Relaxed surfaces of KAl7Si2F30 (C2/c)

Miller indices refer to the conventional cell with roughly a = 8.8 Å, b = 4.8 Å, c = 41.9 Å, beta = 89.7°. A slab's termination, or an adsorbate's site, needn't be the most stable one. Unless it was free, the lattice is the bulk crystal's, which may come from another functional.

A (10-1) slab (70 Al, 300 F, 10 K and 20 Si atoms), relaxed in r2SCAN with the first 94 atoms held:
400
Lattice="4.8274 0 0 0 42.6501 0 0 0 36.9694" pbc="T T F"
F 0.986 4.666 16.204
F 3.839 17.793 16.207
F 1.428 25.991 16.204
F 3.402 39.118 16.207
F 4.367 8.371 16.344
F 2.921 13.505 16.265
F 2.874 29.696 16.344
F 4.32 34.83 16.265
F 1.962 0.241 16.406
F 0.452 21.566 16.406
F 3.401 4.009 16.607
F 1.425 17.142 16.608
F 3.84 25.334 16.607
F 0.988 38.467 16.608
Al 2.413 5.477 16.939
K 0.389 12.042 16.941
Al 2.413 18.607 16.943
Al 0.001 26.802 16.939
K 2.024 33.367 16.941
Al 0.001 39.932 16.943
F 1.425 6.942 17.274
F 3.401 20.076 17.275
F 0.988 28.267 17.274
F 3.84 41.401 17.275
F 0.452 2.518 17.476
F 4.367 15.713 17.538
F 1.962 23.843 17.476
F 2.874 37.038 17.538
F 2.921 10.579 17.617
F 4.32 31.904 17.617
F 3.839 6.292 17.675
F 0.986 19.418 17.678
F 3.402 27.617 17.675
F 1.428 40.743 17.678
Al 0.008 7.758 18.004
Al 0 20.887 18.012
Al 2.406 29.084 18.004
Al 2.413 42.212 18.012
F 3.4 1.031 18.344
F 1.351 14.371 18.277
F 3.841 22.356 18.344
F 1.063 35.696 18.277
F 1.055 9.205 18.382
F 1.358 30.53 18.382
F 1.964 4.797 18.546
F 0.45 26.122 18.546
F 2.852 17.93 18.553
F 4.389 39.255 18.553
F 0.986 0.369 18.75
F 3.355 8.532 18.765
F 3.923 13.668 18.78
F 1.428 21.695 18.75
F 3.886 29.857 18.765
F 3.319 34.993 18.78
Al 0 1.839 19.082
Si 2.479 10.067 19.091
Si 0.065 14.937 19.073
Al 2.414 23.165 19.082
Si 4.762 31.392 19.091
Si 2.349 36.262 19.073
F 3.842 3.309 19.414
F 1.509 11.336 19.383
F 0.941 16.472 19.399
F 3.4 24.635 19.414
F 0.905 32.661 19.383
F 1.472 37.797 19.399
F 0.439 7.074 19.61
F 4.378 20.207 19.618
F 1.975 28.399 19.61
F 2.863 41.532 19.618
F 1.427 2.648 19.82
F 3.469 15.799 19.782
F 0.986 23.973 19.82
F 3.772 37.124 19.782
F 3.765 10.633 19.887
F 3.477 31.958 19.887
Al 2.414 4.117 20.152
Al 2.422 17.246 20.16
Al 0 25.443 20.152
Al 4.819 38.571 20.16
F 3.4 5.586 20.486
F 0.508 14.425 20.546
F 1.426 18.712 20.489
F 3.842 26.911 20.486
F 1.906 35.75 20.546
F 0.988 40.037 20.489
F 1.953 9.291 20.626
F 0.46 30.616 20.626
F 4.376 1.161 20.688
F 2.866 22.486 20.688
F 0.987 4.929 20.889
F 3.839 18.062 20.89
F 1.426 26.254 20.889
F 3.402 39.387 20.89
F 0.024 24.393 7.078
F 0.045 37.417 7.137
F 2.15 2.341 7.174
F 2.27 16.039 7.222
F 1.935 41.016 7.835
F 0.624 19.34 7.855
F 2.778 28.154 7.971
F 0.257 6.424 8.344
K 0.29 10.358 8.443
Al 1.234 2.436 8.508
Al 0.004 25.08 8.539
F 0.081 3.704 8.609
Al 2.263 16.905 8.597
K 2.169 31.283 8.616
Al 0.077 38.193 8.556
F 3.289 18.247 8.699
F 0.975 26.489 8.678
F 3.944 39.609 8.653
F 2.703 4.861 8.876
F 0.482 0.948 8.967
F 1.853 22.059 8.99
F 3.333 25.79 8.995
F 4.485 30.051 8.988
F 2.883 8.838 9.053
F 4.346 13.932 9.112
F 2.947 35.356 9.096
F 1.596 38.801 9.06
Al 4.257 5.326 9.243
F 0.753 17.321 9.255
Al 2.447 40.448 9.321
Al 4.815 19.095 9.382
Al 2.428 27.357 9.402
F 1.153 33.811 9.47
F 1.277 12.403 9.644
F 3.829 20.521 9.737
F 3.451 41.923 9.721
F 2.068 2.717 9.975
F 2.819 15.979 9.963
F 0.426 24.224 9.95
F 1.373 28.743 9.982
F 3.429 33.15 10.017
F 4.407 37.365 9.96
F 3.819 11.793 10.106
F 1.001 41.197 10.163
F 3.272 6.84 10.263
F 0.931 8.426 10.272
F 1.413 19.767 10.261
F 3.938 28.035 10.262
Si 2.414 34.414 10.297
Si 4.817 13.1 10.412
Al 2.355 21.321 10.409
Si 2.489 8.237 10.527
Si 4.769 29.575 10.54
Al 0.026 42.616 10.54
F 0.198 5.09 10.822
F 1.451 35.929 10.848
F 3.914 1.457 10.941
F 0.958 14.536 10.915
F 3.384 22.792 10.881
F 0.846 30.895 10.863
F 4.311 18.373 11.038
F 2.009 26.563 10.987
F 2.87 39.742 10.978
F 3.411 30.19 11.166
F 1.476 0.724 11.318
F 3.301 9.315 11.339
F 3.409 13.89 11.33
F 3.841 35.226 11.321
F 0.97 22.1 11.368
Al 2.403 15.368 11.619
Al 4.803 23.527 11.609
Al 0.016 36.647 11.611
Al 2.438 2.189 11.663
F 1.948 33.809 11.751
F 3.347 3.707 11.922
F 0.414 12.443 11.871
F 1.404 16.842 11.906
F 3.841 25.065 11.891
F 1.001 38.185 11.878
F 2.01 7.513 12.091
F 2.86 20.644 12.102
F 0.382 28.896 12.128
F 4.367 41.953 12.125
F 0.965 3.064 12.24
F 3.818 16.207 12.307
F 1.395 24.437 12.291
F 3.433 37.564 12.27
Al 4.797 4.524 12.612
Al 4.8 17.698 12.617
Al 2.411 25.87 12.615
K 4.386 32.54 12.584
Al 2.425 39 12.599
K 2.794 11.443 12.725
F 3.832 5.996 12.929
F 0.97 19.138 12.997
F 3.397 27.341 12.986
F 1.432 40.473 12.963
F 2.888 1.597 13.246
F 1.421 5.37 13.214
F 4.34 22.963 13.243
F 0.512 9.537 13.271
F 1.927 14.808 13.306
F 0.992 26.736 13.345
F 1.891 31.004 13.337
F 0.48 36.15 13.304
F 3.383 18.481 13.4
F 3.842 39.821 13.364
Al 2.419 6.814 13.725
Al 2.409 19.969 13.683
Al 4.799 28.163 13.73
Al 0.01 41.262 13.727
F 3.76 13.489 14.023
F 3.468 34.799 14.001
F 1 0.097 14.052
F 3.477 8.229 14.101
F 1.419 21.434 14.066
F 3.733 29.608 14.108
F 4.411 3.873 14.236
F 2.842 25.207 14.247
F 1.996 38.335 14.242
F 0.414 16.989 14.252
F 0.933 7.528 14.484
F 1.497 12.771 14.516
F 3.83 20.773 14.467
F 1.44 28.958 14.501
F 0.902 34.079 14.484
F 3.416 42.094 14.473
Al 2.416 0.896 14.832
Si 0.073 9.111 14.785
Si 2.463 14.06 14.816
Al 4.821 22.227 14.796
Si 2.338 30.484 14.803
Si 4.763 35.346 14.792
F 3.952 10.393 15.034
F 1.423 2.379 15.126
F 3.328 15.572 15.144
F 0.982 23.71 15.143
F 3.318 31.748 15.1
F 3.894 36.888 15.133
F 2.847 6.083 15.286
F 1.972 19.29 15.334
F 4.383 27.476 15.333
F 0.459 40.605 15.33
F 3.84 1.732 15.546
F 1.381 9.661 15.539
F 1.039 14.878 15.534
F 1.366 36.202 15.523
F 3.402 23.051 15.563
F 1.069 31.06 15.624
Al 0.003 3.197 15.884
Al 0.005 16.344 15.872
Al 2.412 24.512 15.851
Al 2.405 37.65 15.864
Al 0.002 6.428 21.23
Al 0.004 19.503 21.212
Al 2.411 27.725 21.189
K 4.404 34.297 21.228
Al 2.413 40.862 21.231
K 2.822 12.888 21.254
F 3.4 29.184 21.54
F 1.422 42.323 21.541
F 3.809 7.849 21.631
F 0.98 20.995 21.554
F 2.844 3.404 21.764
F 1.952 16.636 21.811
F 4.396 24.757 21.788
F 0.447 37.96 21.828
F 1.414 7.244 21.975
F 0.513 11.551 21.982
F 3.405 20.323 21.958
F 0.998 28.537 21.959
F 3.845 41.658 21.951
F 1.889 32.85 22.052
Al 4.824 0.493 22.296
Al 2.395 8.749 22.346
Al 2.418 21.767 22.273
Al 4.809 30.009 22.268
F 3.785 15.305 22.514
F 3.402 10.2 22.584
F 3.458 36.618 22.593
F 0.986 1.935 22.674
F 1.447 23.248 22.665
F 3.748 31.42 22.712
F 4.408 5.644 22.757
F 0.449 18.854 22.84
F 2.885 27.024 22.799
F 1.977 40.18 22.848
F 3.383 1.253 23.043
F 1.533 14.541 23.011
F 3.846 22.582 23.046
F 0.909 9.501 23.052
F 1.429 30.765 23.091
F 0.887 35.928 23.057
Si 2.487 15.788 23.325
Al 2.427 2.742 23.42
Al 0.01 24.02 23.382
Si 4.754 37.209 23.361
Si 0.047 11.043 23.468
Si 2.334 32.272 23.504
F 1.459 4.218 23.723
F 3.928 12.385 23.657
F 3.363 17.375 23.675
F 0.991 25.513 23.727
F 3.882 38.721 23.693
F 4.362 29.243 23.85
F 3.331 33.508 23.84
F 1.968 21.08 23.886
F 0.469 42.418 23.866
F 2.725 8.113 24.008
F 1.078 16.681 24.041
F 3.901 3.51 24.081
F 3.397 24.848 24.132
F 1.357 38.057 24.073
F 1.363 11.63 24.248
F 1.059 32.836 24.335
Al 0.001 5.035 24.366
Al 0.023 18.073 24.407
Al 2.438 26.337 24.354
Al 2.397 39.525 24.468
F 0.938 6.514 24.737
F 1.453 27.786 24.749
F 4.286 10.321 24.808
F 2.943 15.304 24.799
F 3.864 19.562 24.806
F 4.343 36.676 24.846
F 3.412 40.959 24.8
F 3.348 5.816 24.907
F 0.459 23.382 25.038
F 2.843 31.404 24.966
F 2.003 2.134 25.07
F 1.428 18.927 25.195
F 3.882 27.079 25.156
F 0.982 40.325 25.214
Al 0.006 28.594 25.423
K 2.012 35.394 25.433
Al 2.394 7.215 25.53
Al 2.433 20.388 25.468
Al 0.002 41.859 25.489
F 3.84 0.639 25.782
F 3.409 21.882 25.788
F 0.984 29.996 25.814
F 0.367 4.457 26.039
K 2.951 12.809 25.957
F 4.363 17.387 26.072
F 1.951 25.759 26.051
F 2.899 38.834 26.101
F 3.896 7.897 26.218
F 3.418 29.278 26.215
F 1.411 42.617 26.225
F 1.03 21.192 26.258
F 1.403 8.4 26.459
Al 4.826 22.586 26.643
F 3.852 33.812 26.603
Al 2.45 1.394 26.736
Al 2.415 30.711 26.685
F 1.478 16.266 26.816
F 2.202 6.117 26.941
F 3.928 24.261 26.916
F 1.001 37.671 26.894
F 1.297 32.207 26.996
F 3.446 2.888 27.074
F 2.908 19.757 27.129
F 0.434 27.827 27.132
F 4.365 41.189 27.138
F 4.101 15.222 27.273
F 3.885 31.591 27.262
F 0.982 2.278 27.418
F 1.53 23.479 27.363
F 3.212 36.779 27.393
Si 0.087 16.563 27.543
Al 2.436 24.921 27.459
Al 0.063 3.775 27.608
Si 0.026 33.105 27.613
Al 0.002 8.269 27.672
F 1.01 34.37 27.742
Si 2.349 38.095 27.668
F 1.121 12.345 27.939
F 0.807 18.402 27.884
F 1.614 39.816 27.9
F 4.723 9.875 28.078
F 2.87 0.637 28.176
F 3.431 17.391 28.247
F 4.335 22.147 28.181
F 1.997 30.005 28.152
F 3.435 26.218 28.291
F 3.82 38.936 28.326
F 3.844 4.949 28.37
Al 2.39 18.747 28.43
F 1.359 4.484 28.54
F 1.15 25.661 28.52
Al 0.057 40.29 28.492
F 3.449 7.559 28.577
Al 0.103 27.051 28.599
F 0.975 7.224 28.687
Al 2.401 6.059 28.766
F 0.568 16.33 29.051
F 4.501 32.903 29.121
F 3.768 12.216 29.221
F 1.864 37.828 29.166
Si 0.499 12.239 29.384
F 2.489 19.445 29.889
F 0.125 27.777 30.036
F 0.061 40.926 29.974
F 0.878 13.558 30.127
F 1.056 11.045 30.199
F 2.486 5.909 30.406

A (010) slab (70 Al, 300 F, 10 K and 20 Si atoms), relaxed in r2SCAN with the first 142 atoms held:
400
Lattice="8.7591 0 0 -0.1978 41.699 0 0 0 27.3407" pbc="T T F"
K -0.148 31.274 11.646
F 4.283 3.004 11.706
F 1.305 6.961 11.717
F 7.355 13.888 11.717
F 4.377 17.845 11.706
F 1.329 21.85 11.709
F 7.044 25.856 11.695
F 1.418 36.693 11.695
F 7.133 40.698 11.709
F 3.877 29.702 11.764
F 4.585 32.847 11.764
F 3.488 0.635 12.243
F 8.126 1.368 12.242
F 0.44 4.648 12.245
F 5.076 5.368 12.245
F 2.091 9.221 12.161
F 6.57 11.628 12.161
F 3.584 15.481 12.245
F 8.22 16.201 12.245
F 0.534 19.482 12.242
F 5.172 20.214 12.243
F 6.245 23.49 12.244
F 2.121 24.218 12.242
F 3.185 27.459 12.198
F 5.277 35.089 12.198
F 6.341 38.331 12.242
F 2.217 39.058 12.244
F 6.125 8.429 12.32
F 2.535 12.421 12.32
F 7.798 28.197 12.312
F 0.665 34.351 12.312
F 3.517 7.348 12.615
F 5.143 13.502 12.615
F 1.647 29.278 12.607
F 6.816 33.27 12.607
F 1.964 2.641 12.683
F 6.6 3.368 12.685
F 7.664 6.61 12.729
F 0.996 14.24 12.729
F 2.06 17.481 12.685
F 6.696 18.209 12.683
F 7.769 21.485 12.684
F 3.648 22.217 12.684
F 4.721 25.498 12.682
F 0.597 26.218 12.682
F 7.865 36.331 12.682
F 3.741 37.051 12.682
F 4.815 40.331 12.684
F 0.693 41.064 12.684
F 6.371 30.071 12.765
F 2.091 32.478 12.765
F 5.807 1.001 13.218
F 2.764 5.006 13.232
F 8.356 8.852 13.163
F 0.305 11.997 13.163
F 5.897 15.843 13.232
F 2.853 19.849 13.218
F 8.563 23.854 13.221
F 5.586 27.811 13.21
F 2.876 34.738 13.21
F -0.101 38.695 13.221
K 4.33 10.425 13.281
Si 7.022 8.042 13.605
Si 1.638 12.807 13.605
Al 4.38 0 13.67
Al 7.235 2.003 13.67
Al 1.331 4.006 13.671
Al 4.191 6.013 13.662
Al 4.47 14.836 13.662
Al 7.329 16.843 13.671
Al 1.425 18.847 13.67
Al 4.281 20.85 13.67
Al 7.136 22.852 13.671
Al 1.232 24.856 13.67
Al 4.092 26.863 13.678
Si 6.923 28.892 13.735
Si 1.539 33.657 13.735
Al 4.371 35.686 13.678
Al 7.23 37.693 13.67
Al 1.327 39.696 13.671
F 8.662 3.004 14.12
F 5.685 6.961 14.131
F 2.975 13.888 14.131
F -0.002 17.845 14.12
F 5.708 21.85 14.122
F 2.665 25.856 14.109
K 4.231 31.274 14.06
F 5.798 36.693 14.109
F 2.754 40.698 14.122
F 8.257 29.702 14.178
F 0.206 32.847 14.178
F 6.47 9.221 14.575
F 2.19 11.628 14.575
F 7.565 27.459 14.612
F 0.897 35.089 14.612
F 7.868 0.635 14.657
F 3.747 1.368 14.656
F 4.82 4.648 14.658
F 0.696 5.368 14.659
F 1.745 8.429 14.733
F 6.915 12.421 14.733
F 7.964 15.481 14.659
F 3.84 16.201 14.658
F 4.914 19.482 14.656
F 0.792 20.214 14.657
F 1.865 23.49 14.658
F 6.501 24.218 14.656
F 3.418 28.197 14.726
F 5.044 34.351 14.726
F 1.961 38.331 14.656
F 6.597 39.058 14.658
F 7.897 7.348 15.029
F 0.763 13.502 15.029
F 6.026 29.278 15.021
F 2.436 33.27 15.021
F 6.344 2.641 15.097
F 2.22 3.368 15.098
F 3.284 6.61 15.143
F 5.376 14.24 15.143
F 6.44 17.481 15.098
F 2.316 18.209 15.097
F 3.389 21.485 15.098
F 8.027 22.217 15.098
F 0.342 25.498 15.096
F 4.977 26.218 15.096
F 3.485 36.331 15.096
F 8.121 37.051 15.096
F 0.435 40.331 15.098
F 5.073 41.064 15.098
F 1.992 30.071 15.179
F 6.471 32.478 15.179
F 1.428 1.001 15.632
F 7.143 5.006 15.645
F 3.976 8.852 15.576
F 4.684 11.997 15.576
F 1.517 15.843 15.645
F 7.232 19.849 15.632
F 4.184 23.854 15.634
F 1.206 27.811 15.624
F 7.256 34.738 15.624
F 4.278 38.695 15.634
K -0.049 10.425 15.695
F 1.452 25.274 7.302
F 7.011 37.275 7.302
F 1.338 3.341 7.412
F 7.322 17.508 7.412
F 4.365 21.466 7.368
F 4.098 41.083 7.368
F 7.235 28.107 7.474
F 1.228 34.442 7.474
F 7.108 2.976 7.558
F 1.553 17.873 7.558
F 7.316 21.76 7.643
F 6.406 30.435 7.641
F 2.056 32.114 7.641
F 1.146 40.788 7.643
F 4.404 27.582 7.729
F 4.058 34.967 7.729
F 4.12 7.159 7.756
F 4.54 13.69 7.756
F 6.836 6.154 7.865
F 1.824 14.695 7.865
F 8.475 7.85 8.038
F 0.185 12.999 8.038
F 4.52 24.84 8.057
F 3.943 37.708 8.057
F 8.47 23.858 8.435
F -0.008 38.69 8.435
F 5.837 1.001 8.502
F 2.765 5.087 8.495
K 4.33 10.425 8.488
F 5.895 15.763 8.495
F 2.823 19.849 8.502
Si 6.991 29.239 8.511
Si 1.472 33.31 8.511
F 6.426 8.891 8.577
F 2.234 11.958 8.577
Si 7.099 7.451 8.735
Si 1.561 13.399 8.735
Al 4.09 26.308 8.713
Al 4.373 36.241 8.713
Al 7.222 2.05 8.913
Al 1.331 3.997 8.911
Al 7.329 16.853 8.911
Al 1.438 18.8 8.913
Al 4.269 20.879 8.892
Al 7.115 22.787 8.917
Al 1.16 24.819 8.857
Al 7.302 37.73 8.857
Al 1.347 39.762 8.917
Al 4.194 41.67 8.892
Al 4.151 6.062 9
Al 4.509 14.787 9
F 8.293 29.854 9.14
F 0.169 32.694 9.14
K 4.231 31.274 9.266
F 2.547 25.875 9.411
F 5.915 36.673 9.411
F 8.691 3.009 9.495
F -0.031 17.84 9.495
F 5.649 21.883 9.508
F 2.813 40.666 9.508
F 5.857 29.14 9.603
F 2.605 33.408 9.603
F 5.671 6.962 9.666
F 2.989 13.888 9.666
F 1.889 23.456 9.748
F 6.574 39.093 9.748
F 7.943 0.656 9.753
F 3.691 1.377 9.753
F 4.872 4.64 9.761
F 0.615 5.414 9.758
F 8.045 15.436 9.758
F 3.788 16.209 9.761
F 4.969 19.472 9.753
F 0.717 20.194 9.753
F 6.476 24.191 9.802
F 7.64 27.501 9.831
F 0.822 35.048 9.831
F 1.986 38.357 9.802
F 1.77 8.461 9.913
F 6.89 12.388 9.913
F 3.298 28.259 9.955
F 5.164 34.289 9.955
F 0.297 25.475 10.242
F 5.017 26.225 10.22
F 3.445 36.324 10.22
F 8.165 37.074 10.242
F 6.318 2.678 10.289
F 2.283 3.368 10.251
F 7.872 7.368 10.252
F 0.788 13.482 10.252
F 6.377 17.482 10.251
F 2.342 18.172 10.289
F 3.334 21.514 10.251
F 8.06 22.193 10.291
F 0.402 40.356 10.291
F 5.128 41.035 10.251
F 3.232 6.6 10.411
F 5.429 14.249 10.411
F 1.934 30.168 10.4
F 6.528 32.38 10.4
F 3.983 8.856 10.748
F 4.677 11.993 10.748
F 1.427 1.013 10.822
F 7.142 5.024 10.835
F 1.518 15.826 10.835
F 7.233 19.837 10.822
F 4.172 23.876 10.833
F 1.167 27.84 10.827
F 7.295 34.708 10.827
F 4.291 38.672 10.833
K -0.049 10.425 11.089
Si 2.649 8.039 11.225
Si 6.011 12.811 11.225
Al 2.752 22.882 11.245
Al 5.626 24.877 11.232
Al 8.452 26.891 11.205
Al 0.011 35.658 11.205
Al 2.837 37.672 11.232
Al 5.711 39.667 11.245
Al 8.754 0.007 11.256
Al 2.859 1.98 11.257
Al 5.707 4.01 11.28
Al 8.58 5.982 11.3
Al 0.08 14.868 11.3
Al 2.954 16.84 11.28
Al 5.801 18.87 11.257
Al -0.093 20.842 11.256
Si 2.537 28.902 11.268
Si 5.925 33.647 11.268
Al 8.481 26.831 16.041
Al -0.019 35.717 16.041
Al 2.851 2.032 16.096
Al 5.725 4.027 16.108
Al 8.551 6.042 16.136
Si 2.636 8.052 16.072
Si 6.024 12.797 16.072
Al 0.11 14.808 16.136
Al 2.936 16.822 16.108
Al 5.81 18.817 16.096
Al 8.655 20.857 16.084
Al 2.76 22.829 16.084
Al 5.608 24.859 16.061
Si 2.55 28.888 16.116
Si 5.912 33.66 16.116
Al 2.855 37.689 16.061
Al 5.702 39.719 16.084
Al -0.192 41.692 16.084
K -0.148 31.274 16.251
F 4.271 3.027 16.508
F 1.266 6.991 16.514
F 7.394 13.859 16.514
F 4.389 17.823 16.508
F 1.329 21.862 16.518
F 7.043 25.873 16.506
F 1.419 36.675 16.506
F 7.134 40.686 16.518
F 3.884 29.706 16.593
F 4.578 32.843 16.593
F 2.033 9.319 16.941
F 6.627 11.531 16.941
F 3.133 27.45 16.93
F 5.33 35.099 16.93
F 8.159 1.343 17.05
F 0.501 19.506 17.05
F 3.433 0.664 17.09
F 0.396 4.625 17.098
F 5.116 5.375 17.121
F 3.544 15.474 17.121
F 8.264 16.224 17.098
F 5.227 20.185 17.09
F 6.219 23.527 17.051
F 2.184 24.217 17.09
F 7.774 28.217 17.089
F 0.689 34.331 17.089
F 6.278 38.331 17.09
F 2.243 39.021 17.051
F 3.397 7.41 17.386
F 5.263 13.44 17.386
F 1.671 29.311 17.427
F 6.791 33.238 17.427
F 6.575 3.342 17.539
F 7.739 6.651 17.509
F 0.921 14.198 17.509
F 2.085 17.508 17.539
F 1.988 2.606 17.593
F 6.673 18.243 17.593
F 7.844 21.505 17.587
F 3.592 22.227 17.587
F 4.774 25.49 17.58
F 0.516 26.263 17.583
F 7.946 36.285 17.583
F 3.689 37.059 17.58
F 4.87 40.322 17.587
F 0.618 41.043 17.587
F 5.956 8.291 17.738
F 2.704 12.559 17.738
F 5.572 27.811 17.674
F 2.89 34.737 17.674
F 5.748 1.033 17.832
F 2.912 19.816 17.832
F 8.592 23.859 17.846
F -0.13 38.69 17.846
F 2.646 5.026 17.93
F 6.014 15.824 17.93
K 4.33 10.425 18.075
F 8.392 9.005 18.201
F 0.268 11.845 18.201
Al 4.052 26.912 18.341
Al 4.41 35.637 18.341
Al 4.367 0.029 18.449
Al 7.214 1.937 18.423
Al 1.446 18.912 18.423
Al 4.293 20.821 18.449
Al 7.123 22.899 18.427
Al 1.233 24.846 18.429
Al 7.23 37.702 18.429
Al 1.339 39.649 18.427
Al 1.259 3.969 18.484
Al 7.401 16.88 18.484
Al 4.189 5.458 18.628
Al 4.471 15.391 18.628
Si 7 28.3 18.606
Si 1.462 34.248 18.606
Si 7.09 8.389 18.829
Si 1.571 12.46 18.829
F 5.738 21.85 18.839
F 2.667 25.936 18.846
F 6.327 29.741 18.764
F 2.135 32.808 18.764
F 5.796 36.612 18.846
F 2.724 40.698 18.839
F 8.569 3.009 18.905
F 0.091 17.841 18.905
K 4.231 31.274 18.853
F 4.619 3.991 19.284
F 4.041 16.859 19.284
F 8.376 28.7 19.303
F 0.086 33.849 19.303
F 6.737 27.004 19.475
F 1.725 35.545 19.475
F 4.503 6.732 19.612
F 4.157 14.117 19.612
F 4.021 28.009 19.585
F 4.441 34.54 19.585
F 7.415 0.911 19.698
F 6.505 9.585 19.7
F 2.155 11.264 19.7
F 1.245 19.939 19.698
F 7.009 23.826 19.782
F 1.454 38.723 19.782
F 7.334 7.257 19.867
F 1.327 13.592 19.867
F 1.239 24.191 19.929
F 7.223 38.358 19.929
F 4.464 0.616 19.973
F 1.55 4.424 20.039
F 7.11 16.425 20.039
F 4.197 20.233 19.973

A (001) slab (28 Al, 120 F, 4 K and 8 Si atoms), relaxed in r2SCAN:
160
Lattice="4.8274 0 0 0 8.7591 0 0 0 57.259" pbc="T T F"
K 4.485 0.022 8.27
F 3.275 2.202 8.982
F 0.88 6.579 8.97
F 1.972 0.282 9.36
F 4.328 4.635 9.371
F 0.987 2.439 9.785
F 3.476 6.877 9.781
Si 4.768 5.958 10.144
Si 2.332 1.665 10.183
F 3.791 0.782 10.866
F 1.356 5.161 10.871
F 2.834 2.977 11.235
F 0.448 7.366 11.238
F 1.495 0.968 11.607
F 3.885 5.366 11.61
Al 4.825 0.074 12.208
Al 2.401 4.486 12.195
F 0.986 3.591 12.842
F 3.397 7.967 12.848
F 4.4 1.514 13.202
F 1.974 5.898 13.217
F 3.396 3.828 13.552
F 0.984 8.213 13.578
Al 0 2.951 14.202
Al 2.416 7.328 14.214
F 1.428 2.064 14.844
F 3.846 6.443 14.847
F 2.865 -0.001 15.211
F 0.445 4.379 15.207
F 3.84 2.317 15.568
F 1.432 6.694 15.582
Al 2.414 1.428 16.21
Al 0.001 5.805 16.213
F 0.986 0.536 16.844
F 3.399 4.915 16.845
F 1.962 2.854 17.213
F 4.375 7.233 17.214
F 3.401 0.795 17.577
F 0.984 5.17 17.58
Al 2.415 4.281 18.214
Al 0.001 8.662 18.212
F 3.843 3.391 18.847
F 1.429 7.771 18.846
F 0.454 1.33 19.213
F 2.867 5.71 19.213
F 1.431 3.648 19.582
F 3.843 8.029 19.58
Al 0.002 2.757 20.215
Al 2.415 7.138 20.214
F 3.402 1.866 20.851
F 0.988 6.246 20.851
F 4.378 4.185 21.216
F 1.964 8.565 21.215
F 0.986 2.122 21.581
F 3.4 6.502 21.58
Al 2.414 1.233 22.217
Al 0.001 5.613 22.217
F 3.841 0.342 22.858
F 1.428 4.722 22.858
F 2.855 2.666 23.217
F 0.441 7.045 23.217
F 1.427 0.598 23.58
F 3.841 4.978 23.579
Al 2.423 4.093 24.223
Al 0.01 8.472 24.223
F 0.942 3.186 24.817
F 3.356 7.565 24.819
F 4.368 1.207 25.17
F 1.955 5.587 25.171
F 3.47 3.419 25.557
F 1.056 7.798 25.558
Si 0.067 2.545 26.25
Si 2.48 6.924 26.252
F 1.354 1.649 26.636
F 3.766 6.027 26.638
F 0.509 3.879 27.06
F 2.923 8.258 27.061
F 3.925 1.992 27.43
F 1.51 6.372 27.431
K 2.806 4.23 28.629
K 0.392 8.612 28.63
F 1.512 2.091 29.829
F 3.924 6.47 29.828
F 2.923 0.204 30.199
F 0.509 4.584 30.198
F 3.767 2.434 30.623
F 1.352 6.815 30.621
Si 2.481 1.538 31.009
Si 0.066 5.918 31.007
F 1.056 0.664 31.702
F 3.47 5.043 31.701
F 1.955 2.875 32.089
F 4.368 7.255 32.088
F 3.355 0.896 32.442
F 0.942 5.277 32.44
Al 2.423 4.37 33.036
Al 0.01 8.749 33.036
F 3.841 3.485 33.679
F 1.427 7.864 33.68
F 0.441 1.417 34.042
F 2.855 5.797 34.042
F 1.427 3.741 34.401
F 3.841 8.119 34.402
Al 0.001 2.85 35.042
Al 2.414 7.229 35.042
F 3.4 1.961 35.678
F 0.986 6.34 35.679
F 4.378 4.277 36.044
F 1.964 8.657 36.043
F 0.988 2.217 36.408
F 3.401 6.596 36.409
Al 2.415 1.326 37.044
Al 0.001 5.704 37.045
F 3.844 0.435 37.677
F 1.429 4.813 37.679
F 2.868 2.753 38.046
F 0.454 7.132 38.046
F 1.43 0.692 38.412
F 3.843 5.071 38.413
Al 2.415 4.18 39.047
Al 0.001 8.56 39.045
F 0.987 3.288 39.682
F 3.398 7.672 39.679
F 4.376 1.228 40.046
F 1.962 5.609 40.045
F 3.4 3.547 40.415
F 0.985 7.927 40.414
Al 0 2.654 41.049
Al 2.414 7.037 41.046
F 1.426 1.765 41.691
F 3.845 6.148 41.677
F 0.451 4.083 42.048
F 2.859 8.463 42.052
F 3.842 2.019 42.415
F 1.433 6.399 42.412
Al 0.002 5.513 43.045
Al 2.414 1.132 43.057
F 0.982 0.254 43.707
F 3.398 4.629 43.681
F 4.388 6.944 44.042
F 1.987 2.569 44.057
F 3.4 0.492 44.417
F 0.983 4.875 44.411
Al 2.411 4.009 45.051
Al 4.814 8.356 45.064
F 1.472 7.476 45.649
F 3.909 3.115 45.652
F 0.42 1.105 46.024
F 2.862 5.476 46.021
F 1.377 3.301 46.393
F 3.77 7.681 46.388
Si 4.746 2.417 47.076
Si 2.355 6.884 47.115
F 3.4 1.644 47.475
F 1.062 5.965 47.478
F 4.386 3.801 47.899
F 1.915 8.207 47.888
F 0.861 1.881 48.278
F 3.294 6.263 48.289
K 2.071 4.061 48.989
